Relaxed structures: Al3Ca on amorphous ZrO2

The learned potential PET-MAD made the oxide and the electrode by melting and quenching. DFT then relaxed the atoms toward forces of 0.1 eV/Å.

A periodic stack of oxide and electrode (Al39Ca13O84Zr42), relaxed in r2SCAN:
178
Lattice="10.5 0 0 0 10.5 0 0 0 25.9075" pbc="T T T"
Zr 7.36 1.378 0.301
Zr 3.743 10.245 0.255
O 5.947 10.266 0.498
Zr 3.271 3.113 0.726
O 6.916 3.313 0.932
O 0.031 4.968 0.917
O 4.213 8.404 0.998
O 1.414 2.321 1.109
O 5.497 6.267 1.103
Zr 9.423 6.522 1.08
O 7.661 8.071 1.281
O 1.907 9.979 1.303
O 9.343 2.386 1.351
O 4.155 1.382 1.646
O 1.765 7.19 1.741
O 10.065 10.149 1.951
O 3.347 4.627 2.079
Zr 3.699 6.819 2.23
O 7.457 0.977 2.364
O 8.251 5.294 2.421
Zr 8.163 9.47 2.617
Zr 0.41 1.574 2.695
Zr 7.926 3.253 2.784
Zr 1.121 8.65 2.9
O 9.668 7.548 2.982
Zr 5.44 0.798 3.359
O 3.107 8.382 3.531
O 6.055 2.778 3.596
O 6.346 9.473 3.557
O 1.922 2.643 3.694
O 9.631 2.638 3.896
O 1.043 0.136 4.128
Zr 3.025 4.363 4.13
O 4.582 5.91 4.129
Zr 8.565 6.181 4.235
O 1.859 5.88 4.322
O 8.864 9.578 4.548
O 3.807 0.342 4.583
O 7.827 4.234 4.736
O 7.228 7.246 5.21
O 6.444 0.905 5.287
O 1.028 8.23 5.26
Zr 2.425 1.641 5.43
O 4.046 3.021 5.371
Zr 3.164 8.993 5.435
O 9.893 5.564 5.551
Zr 6.209 2.995 5.715
O 5.084 8.63 5.721
Zr 7.037 9.496 5.706
Zr 9.614 3.409 5.868
Zr 5.363 6.529 5.904
Zr 10.425 9.971 5.944
O 1.532 3.916 6.07
Zr 1.235 6.244 6.238
O 10.458 1.522 6.259
O 3.273 6.909 6.505
O 2.069 10.348 6.578
O 5.863 4.769 6.743
O 8.002 2.805 6.868
O 8.678 9.769 7.051
Al 1.71 3.317 7.786
Al 2.477 0.764 8.219
Al 5.189 0.914 8.261
Ca 8.786 1.229 8.314
Al 5.672 8.674 8.264
Al 3.638 6.865 8.438
Ca 8.693 8.146 8.736
Al 10.119 4.718 8.914
Ca 6.231 4.208 8.955
Al 1.192 6.922 9.31
Al 0.784 9.798 9.588
Al 3.041 4.271 9.75
Al 3.559 9.362 9.85
Al 1.21 2.076 10.365
Al 5.775 7.281 10.474
Al 6.394 10.119 10.461
Al 4.199 1.608 10.583
Al 9.137 3.032 10.845
Al 8.263 5.712 10.995
Al 0.79 4.857 11.331
Al 3.292 6.337 11.357
Al 1.302 8.188 11.679
Ca 9.331 10.334 11.922
Al 2.352 0.29 12.197
Al 4.16 8.586 12.495
Al 5.884 5.622 12.596
Al 6.984 8.227 12.65
Al 0.459 2.257 12.911
Al 9.631 7.063 12.889
Ca 3.385 3.506 12.963
Ca 5.658 0.697 13.327
Ca 8.249 3.653 13.73
Al 1.363 5.701 13.72
Al 3.89 6.567 14.325
Ca 1.352 8.842 14.724
Al 8.644 8.932 14.709
Al 7.296 6.369 14.879
Al 2.553 1.19 14.95
Al 9.859 0.984 15.116
Al 5.906 8.659 15.094
Al 0.774 3.423 15.214
Al 5.454 4.53 15.228
Al 9.877 5.955 15.402
Al 4.984 2.027 15.902
Al 7.327 0.395 16.173
Ca 2.143 5.799 16.829
Al 5.129 6.732 16.834
Ca 8.69 3.237 17.217
Ca 4.505 9.881 17.468
Ca 8.398 7.58 17.553
Al 4.316 3.901 17.653
Ca 1.743 2.029 17.914
O 0.023 3.214 18.942
O 1.612 6.561 18.918
Zr 7.542 0.037 19.226
O 3.168 9.37 19.207
O 7.889 2.24 19.285
O 5.028 3.564 19.254
O 9.124 6.178 19.29
O 7.703 8.565 19.448
O 5.594 0.288 19.593
Zr 0.311 5.153 19.691
O 9.713 0.2 19.9
Zr 3.038 7.461 19.998
O 2.811 1.899 20.055
Zr 9.59 2.271 20.528
Zr 6.56 3.349 20.454
Zr 3.796 0.199 20.628
Zr 3.325 3.831 20.673
O 4.152 5.901 20.756
Zr 8.018 7.036 20.794
O 6.977 5.175 21.006
O 9.655 4.206 21.199
O 1.67 4.943 21.258
O 1.616 8.122 21.303
Zr 0.152 9.707 21.446
O 9.464 8.115 21.674
O 4.113 8.802 21.692
O 5.038 3.58 21.858
O 6.312 7.607 21.867
O 7.944 2.502 21.954
O 2.078 10.428 22.053
O 7.622 10.366 22.07
O 10.399 1.341 22.181
O 4.782 0.813 22.358
Zr 5.443 5.892 22.54
O 2.724 3.086 22.718
O 8.432 6.224 22.781
Zr 5.943 9.452 22.811
Zr 8.566 4.235 23.045
Zr 2.667 8.314 23.201
O 3.461 6.366 23.253
Zr 1.767 5.124 23.442
Zr 8.683 0.891 23.477
Zr 1.977 1.345 23.476
O 10.081 9.672 23.511
Zr 5.082 2.488 23.65
O 6.538 4.273 23.668
O 1.005 7.048 23.666
Zr 9.23 7.733 23.848
O 10.41 4.446 23.862
O 6.586 1.293 24.244
O 7.398 8.665 24.216
O 4.609 9.117 24.371
O 5.74 6.581 24.457
O 8.7 2.748 24.6
O 2.108 9.752 24.648
O 0.501 1.401 24.771
O 3.556 1.487 24.852
O 2.041 3.995 25.165
O 4.73 3.725 25.317
O 8.245 5.937 25.427
O 8.794 0.207 25.501
Zr 0.006 3.334 25.726
Zr 6.374 4.996 25.724
O 10.081 8.098 25.746
Zr 0.301 10.004 25.776
Zr 6.048 8.123 25.876

A periodic stack of oxide and electrode (Al39Ca13O84Zr42), relaxed in r2SCAN:
178
Lattice="10.5 0 0 0 10.5 0 0 0 25.8942" pbc="T T T"
Zr 1.519 5.301 0.04
O 4.067 2.785 0.094
O 9.178 3.798 0.117
Zr 6.603 5.944 0.116
Zr 3.725 8.078 0.091
Zr 7.924 2.12 0.273
O 0.645 0.655 0.433
Zr 2.172 2.014 0.682
O 4.81 6.362 0.774
O 8.542 0.322 0.917
O 6.058 1.316 0.876
O 6.735 3.946 1.084
O 2.383 6.847 1.228
O 6.7 8.586 1.245
O 0.057 5.923 1.365
O 1.883 3.896 1.468
O 8.073 6.284 1.49
O 9.475 8.707 1.779
Zr 5.123 3.068 1.867
O 3.647 1.022 1.962
Zr 5.399 10.16 2.059
Zr 9.065 4.549 2.185
O 4.089 8.572 2.233
Zr 10.086 0.316 2.297
O 8.793 2.37 2.323
Zr 0.687 7.476 2.524
O 1.225 1.693 2.77
O 3.959 4.461 2.878
Zr 4.076 6.54 2.902
Zr 7.701 7.849 2.933
O 1.213 9.498 2.85
O 6.141 6.493 3.204
O 6.902 9.736 3.381
O 6.027 2.199 3.459
O 10.494 4.235 3.512
Zr 1.91 3.696 3.592
Zr 2.597 0.322 3.701
O 2.111 6.707 3.807
O 9.553 7.19 3.868
O 7.795 4.354 3.955
O 9.374 0.457 4.187
O 3.202 2.227 4.35
Zr 8.143 2.213 4.33
O 4.553 10.379 4.34
O 4.452 6.353 5.041
Zr 6.481 5.553 5.09
O 7.257 7.843 5.086
Zr 4.965 2.177 5.342
O 2.007 4.43 5.433
Zr 6.241 9.668 5.407
O 1.644 0.262 5.543
O 6.866 1.081 5.636
O 9.528 2.433 5.792
O 5.7 3.914 5.901
Zr 2.575 6.363 5.892
Zr 9.193 7.324 5.893
Zr 10.298 0.544 6.293
O 0.401 6.481 6.344
O 7.961 5.791 6.547
O 2.451 8.242 6.585
O 9.592 9.163 6.61
Ca 0.136 4.213 6.717
O 5.077 9.269 6.871
O 4.189 1.443 7.013
Zr 3.22 10.06 7.048
Ca 0.828 8.037 8.178
Al 2.522 5.229 8.779
Ca 7.6 5.186 8.759
Ca 4.36 2.555 8.949
Al 9.239 2.189 9.006
Al 1.146 0.659 9.11
Al 3.207 9.402 9.892
Al 0.199 5.586 9.971
Al 1.278 3.149 10.116
Al 4.828 5.908 10.068
Al 9.152 7.641 10.473
Al 6.471 7.856 10.495
Al 7.178 1.638 10.664
Al 2.398 7.051 10.866
Al 5.515 10.162 11.133
Al 0.685 9.234 11.207
Al 9.822 1.074 11.321
Al 9.173 3.842 11.252
Al 5.927 3.859 11.528
Al 3.13 4.429 11.616
Ca 3.003 1.213 11.827
Al 7.594 6.024 12.142
Al 0.988 3.157 12.935
Ca 8.071 9.264 12.973
Ca 0.22 6.279 13.053
Ca 4.638 6.974 13.077
Al 6.778 1.93 13.486
Al 2.192 8.798 13.498
Al 0.572 0.421 13.585
Al 4.741 10.219 13.816
Al 8.945 3.837 13.94
Al 6.075 4.4 14.289
Al 3.233 4.408 14.45
Al 2.863 1.722 14.793
Al 7.67 6.461 14.863
Al 8.957 0.925 15.029
Al 2.133 6.767 15.436
Al 5.932 8.42 15.426
Al 0.147 8.962 15.438
Al 0.735 3.998 15.563
Al 6.526 0.445 15.739
Al 5.125 2.676 16.076
Al 0.684 1.308 16.244
Al 9.989 6.249 16.191
Ca 3.388 9.649 16.501
Ca 8.201 3.494 16.831
Ca 4.886 5.957 16.869
Ca 8.191 8.665 17.377
Al 1.159 7.529 17.841
Ca 2.835 2.497 18.076
Al 0.88 10.088 18.122
Zr 6.316 1.168 18.577
O 7.947 10.443 18.846
O 7.696 2.704 18.895
O 5.342 6.179 19.079
O 2.909 4.46 19.212
O 1.273 6.882 19.549
O 4.835 2.372 19.632
O 7.559 7.997 19.68
Zr 4.798 4.431 19.931
Zr 5.328 8.155 19.896
O 0.284 10.18 19.855
O 0.249 2.923 20.001
Zr 1.075 4.901 20.04
O 5.371 10.204 19.963
O 9.417 5.096 20.264
Zr 8.802 9.681 20.463
Zr 8.666 3.137 20.551
Zr 1.592 8.64 20.805
O 6.851 4.574 20.928
Zr 7.95 6.384 20.914
O 3.569 7.781 20.881
O 2.711 10.425 20.897
Zr 1.003 1.29 21.19
O 9.903 8.025 21.248
O 9.178 1.174 21.311
O 2.765 2.381 21.348
Zr 4.412 1.052 21.361
O 6.542 1.891 21.675
O 6.044 7.413 21.733
O 1.816 5.021 21.844
O 4.417 4.804 21.941
O 7.665 9.645 22.14
O 0.75 10.215 22.549
Zr 3.466 6.574 22.644
O 1.655 7.549 22.597
O 8.414 3.393 22.686
O 8.534 6.359 22.747
O 0.692 2.646 22.759
Zr 6.186 3.739 22.854
Zr 7.865 1.043 23.018
O 5.015 10.429 23.05
Zr 2.578 3.527 23.142
O 4.425 2.542 23.218
Zr 10.195 7.302 23.243
Zr 6.191 8.695 23.377
O 4.446 7.707 24.015
Zr 9.919 3.578 24.086
O 6.354 4.988 24.304
O 2.903 5.394 24.271
O 6.675 2.242 24.385
O 0.102 5.605 24.362
O 9.235 1.623 24.502
Zr 1.078 10.227 24.539
O 9.855 8.777 24.566
O 7.193 10.199 24.569
O 2.706 0.977 24.715
O 7.192 7.577 24.794
Zr 4.87 1.146 24.879
O 1.4 3.373 24.989
O 2.01 8.657 25.185
Zr 8.268 9.016 25.892
O 4.682 9.835 25.879

A periodic stack of oxide and electrode (Al39Ca13O84Zr42), relaxed in r2SCAN:
178
Lattice="10.5 0 0 0 10.5 0 0 0 26.1476" pbc="T T T"
O 4.01 2.131 0.131
O 1.995 10.488 0.406
Zr 6.519 5.372 0.515
Zr 3.245 7.088 0.476
Zr 8.456 8.673 0.533
Zr 9.348 3.664 0.573
O 0.587 2.384 0.734
O 4.471 8.76 0.715
O 8.029 1.972 0.783
Zr 5.956 2.001 1.162
O 1.539 7.956 1.2
O 10.028 10.215 1.24
O 4.687 5.846 1.277
O 6.941 7.399 1.331
O 0.269 4.735 1.521
O 2.689 3.657 1.752
O 9.499 7.559 1.833
O 4.818 0.535 1.981
O 8.072 4.99 1.981
O 7.434 9.806 2.044
O 5.859 3.875 2.163
Zr 1.391 9.761 2.397
Zr 0.722 6.427 2.473
Zr 5.49 9.143 2.474
Zr 8.772 0.736 2.749
O 2.881 6.524 2.677
O 9.375 2.803 2.787
O 2.149 1.17 2.927
Zr 1.051 2.984 2.856
Zr 3.946 4.693 2.866
O 6.907 1.742 3.18
Zr 7.972 6.903 3.206
O 3.388 9.259 3.445
Zr 7.557 3.662 3.476
O 10.48 0.029 3.677
O 5.938 7.667 3.817
O 1.607 4.696 3.881
O 9.842 6.165 3.923
O 1.121 8.091 3.938
O 4.06 2.879 4.013
Zr 3.64 0.815 4.332
O 5.605 10.224 4.486
O 7.449 5.399 4.551
Zr 3.118 7.381 4.606
O 4.222 5.466 4.755
O 8.367 8.171 4.782
O 8.585 0.913 4.878
O 0.514 2.674 4.879
Zr 10.236 7.541 5.446
O 6.791 3.23 5.482
Zr 6.696 1.081 5.565
O 2.165 0.611 5.658
Zr 0.033 0.804 5.712
Zr 6.277 8.341 5.809
Zr 4.58 3.723 5.877
Zr 0.988 4.396 5.906
O 1.752 6.537 5.925
O 4.287 7.967 6.14
O 4.688 1.652 6.177
O 0.016 9.33 6.427
O 9.741 5.649 6.464
O 2.734 3.751 6.657
Zr 7.566 5.042 6.659
O 7.094 6.909 6.89
O 6.833 10.013 6.858
O 5.618 4.683 7.394
Ca 2.756 1.607 7.664
Ca 3.02 6.786 7.937
Al 9.715 2.401 8.107
Al 10.208 5.999 8.242
Al 0.224 8.902 8.199
Ca 7.496 10.251 8.996
Al 5.496 4.911 9.21
Al 8.403 4.558 9.547
Al 0.754 4.031 9.7
Al 2.598 9.607 9.656
Al 0.127 0.408 9.826
Al 5.096 7.299 10.336
Al 4.231 1.193 10.402
Al 3.444 3.826 10.442
Al 9.062 2.307 10.867
Ca 9.843 7.462 10.875
Al 6.177 3.183 11.152
Al 2.68 7.525 11.383
Al 7.094 5.754 11.622
Al 6.879 8.577 11.812
Al 6.384 0.637 11.861
Al 8.967 10.268 12.03
Al 9.554 4.563 12.142
Al 1.18 9.715 12.09
Al 1.572 5.327 12.232
Al 3.919 9.856 12.331
Ca 1.762 2.256 12.608
Ca 4.555 5.225 13.182
Al 5.027 2.111 13.799
Ca 8.117 2.285 13.935
Al 8.419 8.332 14.067
Al 7.651 5.533 14.263
Al 5.81 9.629 14.256
Al 10.438 0.075 14.406
Ca 2.318 7.912 14.586
Al 3.426 0.358 14.899
Al 1.812 4.685 14.896
Al 10.106 6.298 14.956
Al 5.885 7.18 15.388
Al 0.425 2.449 15.586
Al 6.106 3.94 15.87
Al 5.952 1.088 16.187
Al 8.984 4.244 16.25
Al 10.066 8.693 16.276
Al 3.938 5.636 16.376
Al 7.403 9.3 16.405
Al 1.508 0.092 16.788
Ca 3.278 2.659 17.08
Ca 4.321 9.021 17.329
Ca 8.717 1.488 17.759
Ca 0.844 6.031 17.843
Ca 7.377 6.524 18.124
O 9.853 0.142 19.136
O 9.354 6.632 19.304
O 1.325 7.856 19.303
O 2.944 2.503 19.402
Zr 9.989 8.584 19.44
O 4.011 9.268 19.537
O 0.829 4.648 19.672
O 7.269 5.075 19.948
O 6.196 7.638 19.852
Zr 3.008 0.552 20.002
O 8.311 2.597 20.092
Zr 9.211 4.604 20.134
O 3.684 6.018 20.136
Zr 2.658 4.22 20.37
O 7.167 0.361 20.555
Zr 2.849 7.82 20.563
Zr 9.262 0.847 20.934
O 4.747 0.895 20.935
Zr 5.846 9.312 20.907
Zr 6.305 2.255 21.001
Zr 5.72 5.908 20.969
O 5 3.813 21.232
O 9.446 9.286 21.27
O 2.048 9.835 21.308
O 0.354 1.967 21.476
O 9.34 4.362 22.136
O 4.273 8.569 22.121
O 1.996 4.165 22.229
O 1.953 7.241 22.301
O 6.888 8.931 22.735
O 6.957 5.678 22.848
O 4.376 5.852 22.758
O 9.72 7.319 22.844
O 8.59 0.724 22.926
O 6.564 2.511 23.005
Zr 0.372 3.137 23.076
Zr 2.309 9.139 23.272
Zr 8.926 9.104 23.349
Zr 5.596 7.471 23.447
Zr 5.479 4.242 23.71
Zr 2.433 5.731 23.703
Zr 8.956 5.801 23.697
O 0.437 4.981 24.125
O 0.515 9.742 24.051
O 3.587 10.376 24.09
O 3.595 3.937 24.278
O 1.468 2.07 24.477
Zr 7.618 1.529 24.596
O 3.128 7.623 24.583
O 9.426 2.55 24.785
O 8.265 7.737 24.89
O 5.637 6.022 24.994
O 8.737 10.297 25.246
O 6.069 0.648 25.645
Zr 0.258 0.664 25.59
O 6.31 3.464 25.562
O 8.454 5.101 25.595
O 2.381 5.44 25.816
Zr 2.455 3.303 25.893
Zr 3.986 0.11 25.969
